Relaxed structures from a DFT study of the reaction SiH* → H* + Si* on Mo(110) precovered with 10.7 F per nm²

They can include metastable forms and reference structures, such as a clean host or a free molecule. Learned potentials proposed many of the starting structures, and made any amorphous part.

A slab (F12Mo64), relaxed in rev-vdW-DF2 with the first 32 atoms held:
76
Lattice="10.9074 0 0 -3.6358 10.2836 0 0 0 22.5" pbc="T T F"
Mo 0 0 6
Mo 2.727 0 6
Mo 5.454 0 6
Mo 8.181 0 6
Mo -0.909 2.571 6
Mo 1.818 2.571 6
Mo 4.545 2.571 6
Mo 7.272 2.571 6
Mo -1.818 5.142 6
Mo 0.909 5.142 6
Mo 3.636 5.142 6
Mo 6.363 5.142 6
Mo -2.727 7.713 6
Mo 0 7.713 6
Mo 2.727 7.713 6
Mo 5.454 7.713 6
Mo 0.909 1.285 8.226
Mo 3.636 1.285 8.226
Mo 6.363 1.285 8.226
Mo 9.089 1.285 8.226
Mo 0 3.856 8.226
Mo 2.727 3.856 8.226
Mo 5.454 3.856 8.226
Mo 8.181 3.856 8.226
Mo -0.909 6.427 8.226
Mo 1.818 6.427 8.226
Mo 4.545 6.427 8.226
Mo 7.272 6.427 8.226
Mo -1.818 8.998 8.226
Mo 0.909 8.998 8.226
Mo 3.636 8.998 8.226
Mo 6.363 8.998 8.226
Mo 9.993 2.545 10.446
Mo 4.533 2.584 10.425
Mo 9.091 5.128 10.438
Mo 3.617 5.158 10.413
Mo 2.711 7.713 10.44
Mo 5.456 7.704 10.422
Mo 8.182 7.694 10.421
Mo 1.803 10.278 10.433
Mo 7.271 10.264 10.415
Mo 1.842 2.555 10.54
Mo 7.299 2.552 10.505
Mo 0.929 5.128 10.542
Mo 6.402 5.126 10.457
Mo 4.53 10.282 10.463
Mo 0.008 7.702 10.562
Mo -0.896 10.28 10.562
Mo 5.385 3.931 12.505
Mo 4.574 6.497 12.519
Mo 6.434 8.917 12.53
Mo 6.296 1.326 12.6
Mo -0.054 3.877 12.613
Mo -0.958 6.445 12.605
Mo 7.243 6.383 12.603
Mo 3.691 9.03 12.569
Mo 9.248 1.198 12.71
Mo 0.781 1.254 12.692
Mo 8.311 3.852 12.745
Mo -1.957 8.948 12.713
Mo 1.074 9.026 12.746
Mo 3.831 1.289 12.764
Mo 2.963 3.917 12.798
Mo 2.001 6.492 12.806
F 6.519 2.997 14.008
F 7.481 0.354 14.063
F 0.919 2.808 14.109
F 0.122 5.412 14.069
F 1.663 0.162 14.209
F -1.167 7.798 14.227
F 3.447 2.555 14.345
F 9.041 2.553 14.293
F 7.945 5.302 14.268
F 0.6 10.237 14.345
F 2.647 5.22 14.374
F 1.526 7.751 14.364
